Relaxed structures from a DFT study of the Σ17 (530)[001] symmetric tilt grain boundary in C11b WSi2

They can include metastable forms and reference structures, such as a clean host or a free molecule. Learned potentials proposed many of the starting structures, and made any amorphous part.

One form of the boundary (88 Si and 44 W atoms), relaxed in r2SCAN:
132
Lattice="7.8037 0 0 3.9019 9.3633 0 0 0 24.6404" pbc="T T T"
W 8.804 7.614 0.249
Si 3.607 7.621 0.251
Si 6.189 7.618 0.258
W 0.999 0.466 0.838
Si 3.609 0.454 0.833
Si 6.192 0.452 0.838
W 4.902 2.65 1.381
Si 2.295 2.673 1.386
Si 7.506 2.662 1.377
Si 6.19 4.852 1.943
W 8.801 4.862 1.916
Si 3.599 4.861 1.963
W 4.905 7.074 2.466
Si 7.513 7.057 2.453
Si 10.095 7.05 2.461
W 8.804 9.236 3.009
Si 6.216 9.26 3.033
Si 11.409 9.272 3.004
W 1.008 2.108 3.558
Si 3.61 2.117 3.604
Si 6.188 2.128 3.624
Si 7.522 4.24 4.13
W 4.855 4.287 4.101
Si 2.282 4.237 4.293
Si 6.22 6.373 4.551
W 8.811 6.442 4.632
Si 3.573 6.506 4.642
W 4.937 8.79 5.129
Si 10.144 8.822 5.155
Si 7.512 8.878 5.261
Si 2.369 1.634 5.719
Si 7.488 1.557 5.716
W 4.917 1.512 5.753
Si 5.562 4.88 6.584
W 6.797 7.149 6.788
W 2.901 5.095 6.924
Si 4.324 7.169 6.871
Si 9.309 7.271 6.88
Si 8.045 4.973 6.995
Si 1.571 2.902 7.603
Si 4.233 3.028 7.583
W 6.826 2.874 7.717
Si 0.288 0.568 8.101
Si 5.523 0.577 8.12
W 2.858 0.592 8.156
Si 5.524 7.799 8.845
Si 8.082 7.824 8.847
W 10.7 7.776 8.833
Si 4.228 5.565 9.262
Si 9.398 5.573 9.265
W 6.842 5.586 9.391
W 2.913 3.396 9.787
Si 5.514 3.4 9.817
Si 8.101 3.383 9.843
Si 1.608 1.196 10.327
Si 4.196 1.201 10.33
W 6.79 1.19 10.392
Si 4.198 8.372 10.985
W 6.797 8.38 10.983
Si 9.405 8.364 10.985
W 2.908 6.146 11.493
Si 5.512 6.144 11.507
Si 8.095 6.141 11.5
Si 9.418 3.95 12.035
Si 4.195 3.953 12.047
W 6.81 3.937 12.063
W 2.901 1.749 12.569
Si 5.516 1.746 12.578
Si 8.099 1.742 12.571
Si 5.514 8.912 13.158
Si 8.096 8.909 13.153
W 10.707 8.898 13.158
Si 4.2 6.702 13.697
W 6.803 6.714 13.702
Si 9.411 6.69 13.706
W 2.904 4.501 14.236
Si 5.516 4.511 14.263
Si 8.106 4.503 14.283
Si 1.611 2.313 14.781
Si 4.193 2.307 14.773
W 6.8 2.29 14.786
Si 0.297 0.091 15.324
W 2.902 0.127 15.329
Si 5.489 0.103 15.353
Si 5.518 7.235 15.944
Si 8.095 7.246 15.924
W 10.698 7.256 15.878
W 6.851 5.076 16.421
Si 4.183 5.123 16.45
Si 9.423 5.126 16.613
Si 5.486 2.99 16.871
W 2.895 2.921 16.952
Si 8.133 2.858 16.963
W 6.769 0.573 17.449
Si 1.561 0.542 17.476
Si 4.194 0.485 17.582
Si 9.336 7.729 18.039
Si 4.217 7.806 18.036
W 6.789 7.852 18.074
Si 6.144 4.484 18.904
W 4.909 2.215 19.108
Si 2.397 2.093 19.2
Si 7.381 2.194 19.192
W 8.805 4.269 19.244
Si 3.661 4.391 19.315
Si 7.473 6.336 19.903
Si 10.134 6.461 19.923
W 4.879 6.489 20.037
Si 6.183 8.786 20.44
Si 11.418 8.795 20.421
W 8.847 8.771 20.476
Si 3.624 1.539 21.168
W 1.006 1.587 21.153
Si 6.181 1.565 21.166
Si 2.307 3.791 21.586
Si 7.478 3.799 21.583
W 4.864 3.777 21.711
Si 6.192 5.964 22.137
W 8.793 5.967 22.107
Si 3.605 5.98 22.163
Si 10.098 8.168 22.647
W 4.916 8.173 22.712
Si 7.51 8.162 22.65
Si 2.301 0.999 23.305
W 4.909 0.983 23.303
Si 7.508 0.991 23.305
Si 3.611 3.222 23.82
Si 6.193 3.219 23.827
W 8.797 3.217 23.813
Si 2.287 5.414 24.355
W 4.896 5.427 24.383
Si 7.51 5.41 24.368

One form of the boundary (92 Si and 46 W atoms), relaxed in r2SCAN:
138
Lattice="7.8037 0 0 3.9019 9.3633 0 0 0 26.0073" pbc="T T T"
Si 0.304 0.455 0.291
W 2.918 0.454 0.282
Si 5.529 0.46 0.302
Si 1.624 2.65 0.86
Si 4.207 2.648 0.881
W 6.823 2.657 0.869
W 2.912 4.867 1.338
Si 5.516 4.873 1.341
Si 8.116 4.881 1.357
Si 4.201 7.068 1.916
W 6.814 7.07 1.897
Si 9.426 7.063 1.945
Si 5.523 9.273 2.481
Si 8.123 9.26 2.479
W 10.724 9.286 2.492
W 2.945 2.081 3.035
Si 5.522 2.092 3.138
Si 8.129 2.069 3.121
Si 4.201 4.325 3.54
W 6.805 4.293 3.532
Si 9.454 4.317 3.527
W 2.901 6.523 4.048
Si 5.523 6.517 4.057
Si 8.098 6.446 4.197
Si 4.2 8.713 4.65
W 6.819 8.703 4.63
Si 9.398 8.707 4.684
Si 4.19 1.499 5.376
W 6.857 1.534 5.431
Si 8.209 3.728 5.526
Si 1.647 1.428 5.603
W 2.915 3.757 5.662
Si 5.406 4.196 5.679
Si 8.134 7.619 6.549
Si 5.437 8.056 6.648
W 10.701 8.093 6.711
Si 3.639 5.736 7.139
W 8.882 5.309 7.301
Si 6.265 5.673 7.328
W 4.883 2.754 7.694
Si 7.428 2.955 7.71
Si 2.297 2.742 7.802
Si 6.154 0.669 8.166
W 0.932 0.631 8.282
Si 3.603 0.625 8.323
Si 6.214 7.81 8.949
Si 3.564 7.665 9.018
W 8.766 7.834 9.005
W 4.9 5.542 9.509
Si 7.506 5.616 9.48
Si 10.101 5.585 9.459
Si 3.606 3.377 9.913
Si 6.185 3.375 9.921
W 8.788 3.393 9.926
Si 2.268 1.181 10.488
W 4.887 1.203 10.527
Si 7.486 1.176 10.452
W 4.884 8.356 11.095
Si 7.492 8.369 11.126
Si 10.083 8.372 11.102
Si 3.591 6.147 11.677
Si 6.184 6.152 11.666
W 8.788 6.154 11.673
Si 2.276 3.939 12.152
W 4.89 3.942 12.161
Si 7.5 3.938 12.153
W 0.988 1.741 12.718
Si 3.592 1.742 12.706
Si 6.181 1.744 12.716
Si 6.176 8.904 13.306
W 8.788 8.91 13.286
Si 11.401 8.908 13.295
W 4.882 6.707 13.872
Si 7.499 6.716 13.885
Si 10.082 6.714 13.864
Si 6.19 4.49 14.345
W 8.794 4.496 14.342
Si 3.589 4.482 14.36
Si 2.28 2.3 14.949
W 4.891 2.294 14.901
Si 7.505 2.295 14.92
W 0.982 0.078 15.496
Si 3.583 0.104 15.483
Si 6.183 0.09 15.485
W 8.761 7.283 16.039
Si 3.576 7.294 16.125
Si 6.184 7.272 16.141
Si 2.252 5.046 16.53
Si 7.504 5.039 16.543
W 4.901 5.071 16.536
Si 6.182 2.846 17.06
W 8.805 2.84 17.051
Si 3.608 2.917 17.2
W 4.886 0.66 17.634
Si 2.307 0.656 17.688
Si 7.506 0.651 17.654
W 4.849 7.829 18.434
Si 7.515 7.865 18.379
Si 3.497 5.636 18.53
Si 10.059 7.935 18.606
Si 6.3 5.167 18.683
W 8.79 5.607 18.666
Si 3.572 1.745 19.553
W 1.004 1.27 19.715
Si 6.269 1.307 19.652
Si 8.066 3.627 20.143
Si 5.441 3.691 20.332
W 2.824 4.054 20.305
Si 4.278 6.408 20.714
W 6.822 6.609 20.698
Si 9.408 6.621 20.806
Si 5.552 8.694 21.17
Si 8.103 8.739 21.326
W 10.774 8.732 21.286
W 2.94 1.529 22.009
Si 5.492 1.554 21.953
Si 8.141 1.698 22.022
Si 4.199 3.748 22.484
Si 1.605 3.779 22.462
W 6.806 3.821 22.512
W 2.918 5.97 22.929
Si 5.52 5.989 22.925
Si 8.1 5.986 22.917
Si 4.219 8.188 23.456
W 6.819 8.161 23.531
Si 9.438 8.182 23.491
Si 1.623 0.992 24.105
Si 4.214 0.994 24.129
W 6.822 1.008 24.098
W 2.917 3.209 24.677
Si 5.521 3.211 24.67
Si 8.114 3.216 24.681
Si 4.205 5.425 25.157
W 6.816 5.421 25.164
Si 9.429 5.425 25.156
Si 5.524 7.619 25.72
Si 8.114 7.622 25.71
W 10.717 7.622 25.722

One form of the boundary (88 Si and 44 W atoms), relaxed in r2SCAN:
132
Lattice="7.8037 0 0 3.9019 9.3633 0 0 0 24.8561" pbc="T T T"
Si 3.666 8.723 0.302
Si 6.251 8.722 0.305
W 8.856 8.714 0.286
Si 6.245 1.549 0.887
W 1.056 1.557 0.866
Si 3.66 1.558 0.856
Si 2.336 3.755 1.388
W 4.958 3.762 1.378
Si 7.55 3.753 1.372
Si 3.65 5.976 1.918
Si 6.265 5.979 1.913
W 8.849 5.961 1.915
W 4.958 8.17 2.513
Si 7.572 8.176 2.514
Si 10.144 8.169 2.487
W 4.986 0.989 3.012
Si 2.35 0.958 3.104
Si 7.549 1.001 3.171
Si 3.654 3.212 3.528
Si 6.273 3.188 3.612
W 8.856 3.218 3.558
W 4.964 5.406 4.007
Si 2.358 5.397 4.111
Si 7.53 5.376 4.111
Si 3.594 7.582 4.622
W 8.865 7.6 4.646
Si 6.308 7.72 4.673
W 1.026 0.345 5.386
Si 6.175 0.372 5.396
Si 2.422 2.388 5.49
W 4.837 2.567 5.644
Si 3.674 0.181 5.803
Si 8.539 4.102 6.021
Si 4.591 5.02 6.336
W 6.886 6.147 6.602
Si 9.505 6.246 6.714
Si 4.851 7.517 6.77
Si 6.432 3.823 7.079
W 2.798 3.932 7.415
W 6.751 1.544 7.744
Si 1.459 1.766 7.695
Si 4.14 1.658 7.848
Si 9.364 8.831 8.279
W 6.685 8.876 8.282
Si 4.123 8.95 8.464
Si 8.07 6.687 8.795
W 2.877 6.73 8.899
Si 5.497 6.608 8.952
Si 4.169 4.503 9.407
Si 9.304 4.525 9.425
W 6.749 4.496 9.502
Si 5.471 2.277 9.942
Si 8.042 2.286 9.918
W 2.85 2.265 9.961
Si 1.571 0.098 10.516
Si 4.14 0.078 10.494
W 6.738 0.091 10.556
Si 9.364 7.248 11.051
Si 4.153 7.268 11.105
W 6.758 7.265 11.067
Si 5.461 5.037 11.612
Si 8.052 5.049 11.628
W 2.854 5.059 11.609
Si 4.137 2.841 12.138
W 6.754 2.835 12.17
Si 1.558 2.853 12.156
W 2.85 0.649 12.714
Si 5.455 0.642 12.733
Si 8.04 0.64 12.73
Si 5.461 7.814 13.315
Si 8.046 7.805 13.284
W 10.65 7.806 13.294
Si 4.156 5.61 13.8
W 6.748 5.602 13.806
Si 9.37 5.608 13.816
W 2.857 3.402 14.343
Si 5.441 3.384 14.341
Si 8.056 3.388 14.346
Si 1.561 1.194 14.915
Si 4.134 1.188 14.942
W 6.748 1.193 14.941
W 6.72 8.374 15.44
Si 9.356 8.405 15.532
Si 4.157 8.362 15.599
W 2.85 6.145 15.986
Si 5.433 6.175 16.04
Si 8.052 6.151 15.956
W 6.741 3.957 16.435
Si 4.175 3.987 16.539
Si 9.347 3.967 16.539
Si 8.112 1.781 17.05
Si 5.397 1.643 17.101
W 2.841 1.763 17.074
Si 5.531 8.991 17.824
W 10.68 9.019 17.814
Si 9.283 6.976 17.918
W 6.869 6.796 18.072
Si 8.032 9.182 18.231
Si 3.166 5.261 18.449
Si 7.115 4.344 18.764
W 4.82 3.217 19.03
Si 2.201 3.118 19.142
Si 6.854 1.846 19.198
Si 5.274 5.54 19.507
W 8.908 5.431 19.843
Si 10.246 7.598 20.123
W 4.955 7.819 20.172
Si 7.566 7.706 20.277
Si 2.342 0.533 20.707
W 5.02 0.487 20.71
Si 7.583 0.413 20.892
Si 3.636 2.676 21.223
W 8.829 2.633 21.327
Si 6.209 2.755 21.38
Si 7.537 4.86 21.835
Si 2.402 4.838 21.853
W 4.956 4.867 21.93
Si 3.664 7.077 22.346
Si 6.235 7.087 22.371
W 8.856 7.098 22.389
Si 7.565 9.286 22.922
Si 10.134 9.265 22.944
W 4.967 9.272 22.984
Si 2.342 2.116 23.479
W 4.947 2.099 23.495
Si 7.552 2.096 23.533
Si 6.244 4.326 24.04
W 8.852 4.305 24.037
Si 3.653 4.314 24.056
W 4.951 6.529 24.598
Si 7.569 6.522 24.566
Si 10.148 6.51 24.584

The cleaved cell (88 Si and 44 W atoms), relaxed in r2SCAN:
132
Lattice="7.8037 0 0 3.9019 9.3633 0 0 0 37.6404" pbc="T T F"
Si 4.259 7.095 6.852
Si 9.34 7.098 6.854
W 6.8 7.187 7.035
Si 5.526 5.031 7.487
Si 8.074 5.032 7.489
W 2.897 5.04 7.571
Si 1.636 2.822 7.99
Si 4.159 2.822 7.991
W 6.8 2.889 8.12
Si 5.539 0.662 8.45
Si 8.06 0.662 8.453
W 2.897 0.624 8.581
Si 5.477 7.809 9.019
Si 8.121 7.809 9.019
W 10.701 7.792 9.072
Si 4.196 5.594 9.633
Si 9.403 5.595 9.633
W 6.799 5.598 9.704
W 2.899 3.405 10.237
Si 5.504 3.396 10.192
Si 8.096 3.397 10.189
Si 1.608 1.19 10.683
Si 4.192 1.191 10.683
W 6.8 1.195 10.747
Si 9.408 8.362 11.249
Si 4.191 8.362 11.253
W 6.801 8.353 11.272
W 2.897 6.166 11.846
Si 5.502 6.163 11.841
Si 8.097 6.163 11.85
Si 4.194 3.961 12.403
W 6.802 3.953 12.412
Si 9.404 3.956 12.39
W 2.9 1.744 12.93
Si 5.509 1.746 12.928
Si 8.097 1.745 12.913
Si 5.511 8.908 13.462
Si 8.096 8.906 13.46
W 10.704 8.903 13.48
Si 4.197 6.711 14.03
W 6.799 6.722 14.038
Si 9.408 6.703 14.04
W 2.9 4.511 14.583
Si 5.512 4.52 14.607
Si 8.104 4.512 14.631
Si 1.606 2.316 15.118
Si 4.191 2.312 15.114
W 6.798 2.298 15.128
Si 0.295 0.095 15.647
W 2.899 0.13 15.661
Si 5.488 0.106 15.678
W 10.696 7.262 16.216
Si 5.515 7.244 16.279
Si 8.093 7.252 16.256
Si 4.183 5.131 16.79
W 6.848 5.084 16.764
Si 9.421 5.134 16.955
Si 5.485 2.999 17.209
W 2.894 2.925 17.295
Si 8.132 2.863 17.302
Si 1.559 0.547 17.803
W 6.766 0.579 17.785
Si 4.192 0.493 17.908
Si 9.331 7.735 18.371
Si 4.217 7.814 18.369
W 6.786 7.859 18.41
Si 6.148 4.485 19.247
W 4.911 2.219 19.443
Si 2.397 2.091 19.536
Si 7.384 2.198 19.529
W 8.808 4.275 19.579
Si 3.662 4.399 19.652
Si 7.48 6.343 20.236
Si 10.139 6.468 20.262
W 4.884 6.5 20.37
Si 6.189 8.796 20.777
W 8.854 8.774 20.805
Si 11.422 8.804 20.754
Si 3.629 1.546 21.506
W 1.01 1.596 21.491
Si 6.185 1.573 21.503
Si 2.311 3.799 21.926
Si 7.483 3.805 21.927
W 4.869 3.786 22.044
W 8.798 5.975 22.438
Si 3.61 5.988 22.5
Si 6.197 5.971 22.47
W 4.922 8.184 23.04
Si 7.516 8.171 22.989
Si 10.105 8.175 22.982
Si 2.306 1.007 23.649
W 4.916 0.996 23.64
Si 7.513 0.999 23.645
W 8.802 3.226 24.146
Si 3.614 3.226 24.162
Si 6.202 3.224 24.179
Si 2.297 5.418 24.698
W 4.904 5.429 24.707
Si 7.51 5.421 24.698
Si 3.607 7.626 25.233
Si 6.206 7.626 25.223
W 8.812 7.617 25.208
W 1.007 0.47 25.807
Si 3.612 0.462 25.813
Si 6.208 0.463 25.816
Si 2.301 2.673 26.385
W 4.908 2.66 26.364
Si 7.516 2.671 26.384
Si 3.617 4.862 26.94
Si 6.201 4.862 26.944
W 8.81 4.866 26.884
W 4.909 7.075 27.393
Si 7.515 7.065 27.44
Si 10.106 7.063 27.443
W 8.811 9.262 27.94
Si 6.209 9.262 28.011
Si 11.414 9.262 28.012
W 1.008 2.098 28.566
Si 3.588 2.114 28.625
Si 6.23 2.114 28.625
W 4.91 4.295 29.048
Si 2.27 4.331 29.175
Si 7.548 4.332 29.178
W 8.811 6.555 29.514
Si 3.649 6.488 29.64
Si 6.173 6.489 29.641
W 4.91 8.703 30.066
Si 7.536 8.696 30.157
Si 10.085 8.697 30.157
W 4.909 1.488 30.61
Si 2.366 1.403 30.786
Si 7.452 1.401 30.789

The cleaved cell (88 Si and 44 W atoms), relaxed in r2SCAN:
132
Lattice="7.8037 0 0 3.9019 9.3633 0 0 0 37.6404" pbc="T T F"
Si 9.297 7.099 6.564
W 6.846 7.201 6.663
Si 5.523 5.036 7.035
Si 8.076 5.018 7.111
W 2.914 5.06 7.171
Si 1.648 2.866 7.576
Si 4.193 2.854 7.596
W 6.813 2.893 7.731
Si 5.55 0.67 8.09
Si 8.067 0.663 8.061
W 2.909 0.661 8.163
Si 5.473 7.826 8.637
Si 8.105 7.847 8.64
W 10.678 7.815 8.715
Si 4.205 5.64 9.198
Si 9.397 5.611 9.244
W 6.791 5.604 9.301
W 2.899 3.434 9.826
Si 5.5 3.419 9.789
Si 8.099 3.416 9.79
Si 1.607 1.216 10.276
Si 4.187 1.215 10.283
W 6.802 1.226 10.356
Si 9.411 8.387 10.846
Si 4.191 8.39 10.865
W 6.792 8.382 10.87
W 2.895 6.19 11.44
Si 5.497 6.187 11.432
Si 8.094 6.19 11.45
Si 4.193 3.988 11.997
W 6.803 3.983 12.01
Si 9.406 3.982 11.989
W 2.9 1.773 12.528
Si 5.506 1.774 12.528
Si 8.099 1.775 12.513
Si 5.51 8.939 13.064
Si 8.095 8.935 13.062
W 10.701 8.931 13.078
Si 4.197 6.739 13.627
Si 9.406 6.731 13.639
W 6.798 6.751 13.634
W 2.9 4.541 14.177
Si 8.103 4.543 14.229
Si 5.511 4.551 14.203
Si 1.606 2.346 14.717
Si 4.191 2.34 14.714
W 6.797 2.328 14.723
Si 0.294 0.124 15.246
Si 5.485 0.135 15.277
W 2.898 0.16 15.259
W 10.694 7.292 15.811
Si 5.512 7.273 15.876
Si 8.091 7.282 15.853
W 6.846 5.114 16.361
Si 4.181 5.161 16.386
Si 9.419 5.165 16.557
Si 5.483 3.028 16.807
Si 8.13 2.893 16.9
W 2.891 2.956 16.89
Si 1.556 0.576 17.401
W 6.764 0.609 17.38
Si 4.19 0.521 17.507
Si 4.213 7.844 17.967
Si 9.328 7.764 17.969
W 6.783 7.888 18.007
Si 6.141 4.513 18.846
W 4.905 2.248 19.04
Si 2.391 2.123 19.134
Si 7.377 2.226 19.126
W 8.801 4.305 19.174
Si 3.656 4.427 19.251
Si 7.471 6.372 19.834
Si 10.132 6.497 19.858
W 4.877 6.528 19.967
Si 6.181 8.826 20.375
W 8.845 8.804 20.404
Si 11.414 8.833 20.352
W 1.002 1.625 21.087
Si 3.621 1.576 21.103
Si 6.177 1.602 21.1
Si 2.303 3.827 21.523
Si 7.474 3.833 21.524
W 4.86 3.811 21.64
W 8.79 6.004 22.034
Si 3.602 6.016 22.097
Si 6.188 6 22.068
W 4.913 8.215 22.637
Si 7.507 8.2 22.585
Si 10.096 8.204 22.577
Si 2.297 1.037 23.246
W 4.907 1.024 23.238
Si 7.504 1.029 23.242
W 8.792 3.254 23.743
Si 3.605 3.256 23.761
Si 6.191 3.253 23.779
Si 2.287 5.446 24.294
Si 7.502 5.448 24.295
W 4.895 5.457 24.297
W 8.802 7.646 24.799
Si 3.6 7.653 24.828
Si 6.194 7.652 24.819
W 0.997 0.502 25.408
Si 3.604 0.488 25.41
Si 6.195 0.489 25.412
Si 2.291 2.701 25.984
W 4.897 2.694 25.972
Si 7.506 2.7 25.984
Si 3.6 4.892 26.534
Si 6.196 4.891 26.539
W 8.799 4.888 26.475
W 4.898 7.085 26.991
Si 7.502 7.097 27.03
Si 10.097 7.096 27.032
W 8.8 9.291 27.534
Si 6.2 9.291 27.598
Si 11.402 9.29 27.6
W 0.996 2.138 28.178
Si 3.601 2.129 28.225
Si 6.196 2.129 28.226
W 4.898 4.339 28.724
Si 2.25 4.374 28.771
Si 7.546 4.374 28.774
W 8.8 6.578 29.085
Si 3.616 6.541 29.255
Si 6.183 6.541 29.256
W 4.899 8.71 29.632
Si 7.49 8.676 29.771
Si 10.109 8.676 29.773
W 4.898 1.465 30.269
Si 2.308 1.378 30.354
Si 7.489 1.374 30.357
Si 4.894 3.756 31.076
